Relaxed crystal structures

Tm3Pd4Ge4 (Immm), relaxed in PBE:
{"group": "Immm", "cell": {"a": 4.143, "b": 7.088, "c": 13.888}, "sites": [["Tm", "2a", 0, 0, 0], ["Tm", "4j", 0.5, 0, 0.3743], ["Pd", "8l", 0, 0.2989, 0.3251], ["Ge", "4h", 0, 0.1881, 0.5], ["Ge", "4i", 0, 0, 0.2183]]}

La3Pd4Zn4 (Immm), relaxed in PBE:
{"group": "Immm", "cell": {"a": 4.229, "b": 7.491, "c": 14.535}, "sites": [["La", "2a", 0, 0, 0], ["La", "4j", 0.5, 0, 0.3699], ["Zn", "8l", 0, 0.3094, 0.3276], ["Pd", "4h", 0, 0.1963, 0.5], ["Pd", "4i", 0, 0, 0.2167]]}

Tm3Pd4Zn4 (Immm), relaxed in PBE:
{"group": "Immm", "cell": {"a": 3.947, "b": 7.479, "c": 14.017}, "sites": [["Tm", "2a", 0, 0, 0], ["Tm", "4j", 0.5, 0, 0.3745], ["Zn", "8l", 0, 0.2995, 0.3264], ["Pd", "4h", 0, 0.192, 0.5], ["Pd", "4i", 0, 0, 0.2185]]}

Yb3Pd4Ge4 (Immm), relaxed in PBE:
{"group": "Immm", "cell": {"a": 4.184, "b": 7.191, "c": 13.887}, "sites": [["Yb", "2a", 0, 0, 0], ["Yb", "4j", 0.5, 0, 0.376], ["Pd", "8l", 0, 0.3027, 0.3253], ["Ge", "4h", 0, 0.1818, 0.5], ["Ge", "4i", 0, 0, 0.2217]]}

Y3Pt4Ga4 (Immm), relaxed in PBE:
{"group": "Immm", "cell": {"a": 4.127, "b": 7.193, "c": 14.325}, "sites": [["Y", "2a", 0, 0, 0], ["Y", "4j", 0.5, 0, 0.3757], ["Ga", "8l", 0, 0.3002, 0.3274], ["Pt", "4h", 0, 0.1996, 0.5], ["Pt", "4i", 0, 0, 0.2154]]}

Y3Ir4Ga4 (Immm), relaxed in PBE:
{"group": "Immm", "cell": {"a": 4.203, "b": 7.139, "c": 13.85}, "sites": [["Y", "2a", 0, 0, 0], ["Y", "4j", 0.5, 0, 0.3733], ["Ga", "8l", 0, 0.3065, 0.3294], ["Ir", "4h", 0, 0.1817, 0.5], ["Ir", "4i", 0, 0, 0.218]]}

Y3Ir2Pt2Ga4 (Immm), relaxed in PBE:
{"group": "Immm", "cell": {"a": 4.009, "b": 7.395, "c": 14.163}, "sites": [["Y", "2a", 0, 0, 0], ["Y", "4j", 0.5, 0, 0.3739], ["Ga", "8l", 0, 0.2972, 0.3254], ["Pt", "4h", 0, 0.1994, 0.5], ["Ir", "4i", 0, 0, 0.2156]]}

Y3Ir2Pt2Ga4 (Immm), relaxed in PBE:
{"group": "Immm", "cell": {"a": 4.112, "b": 7.18, "c": 14.233}, "sites": [["Y", "2a", 0, 0, 0], ["Y", "4j", 0.5, 0, 0.3796], ["Ga", "8l", 0, 0.3017, 0.3296], ["Ir", "4h", 0, 0.1986, 0.5], ["Pt", "4i", 0, 0, 0.2165]]}

Y3Pt4In4 (Immm), relaxed in PBE:
{"group": "Immm", "cell": {"a": 3.804, "b": 8.054, "c": 15.892}, "sites": [["Y", "2a", 0, 0, 0], ["Y", "4j", 0.5, 0, 0.391], ["In", "8l", 0, 0.3045, 0.3331], ["Pt", "4h", 0, 0.2004, 0.5], ["Pt", "4i", 0, 0, 0.2427]]}

La3Pt4In4 (Immm), relaxed in PBE:
{"group": "Immm", "cell": {"a": 4.184, "b": 8.097, "c": 15.432}, "sites": [["La", "2a", 0, 0, 0], ["La", "4j", 0.5, 0, 0.3848], ["In", "8l", 0, 0.3044, 0.3266], ["Pt", "4h", 0, 0.2084, 0.5], ["Pt", "4i", 0, 0, 0.2308]]}

Y3Pt4Al4 (Immm), relaxed in PBE:
{"group": "Immm", "cell": {"a": 4.139, "b": 7.205, "c": 14.187}, "sites": [["Y", "2a", 0, 0, 0], ["Y", "4j", 0.5, 0, 0.3801], ["Al", "8l", 0, 0.3024, 0.3229], ["Pt", "4h", 0, 0.2044, 0.5], ["Pt", "4i", 0, 0, 0.2173]]}

Nd3Pt4Al4 (Immm), relaxed in PBE:
{"group": "Immm", "cell": {"a": 4.227, "b": 7.283, "c": 14.423}, "sites": [["Nd", "2a", 0, 0, 0], ["Nd", "4j", 0.5, 0, 0.38], ["Al", "8l", 0, 0.3045, 0.3216], ["Pt", "4h", 0, 0.2088, 0.5], ["Pt", "4i", 0, 0, 0.2174]]}

Tm3Pt4Ge4 (Immm), relaxed in PBE:
{"group": "Immm", "cell": {"a": 4.153, "b": 7.099, "c": 13.822}, "sites": [["Tm", "2a", 0, 0, 0], ["Tm", "4j", 0.5, 0, 0.3747], ["Pt", "8l", 0, 0.2974, 0.3273], ["Ge", "4h", 0, 0.1865, 0.5], ["Ge", "4i", 0, 0, 0.2199]]}

Sm3Ir4Ga4 (Immm), relaxed in PBE:
{"group": "Immm", "cell": {"a": 4.259, "b": 7.111, "c": 14.085}, "sites": [["Sm", "2a", 0, 0, 0], ["Sm", "4j", 0.5, 0, 0.3719], ["Ga", "8l", 0, 0.3074, 0.33], ["Ir", "4h", 0, 0.1829, 0.5], ["Ir", "4i", 0, 0, 0.2159]]}

Sm3Ir2Pt2Al4 (Immm), relaxed in PBE:
{"group": "Immm", "cell": {"a": 4.136, "b": 7.33, "c": 14.178}, "sites": [["Sm", "2a", 0, 0, 0], ["Sm", "4j", 0.5, 0, 0.3777], ["Al", "8l", 0, 0.3033, 0.3211], ["Pt", "4h", 0, 0.2056, 0.5], ["Ir", "4i", 0, 0, 0.217]]}
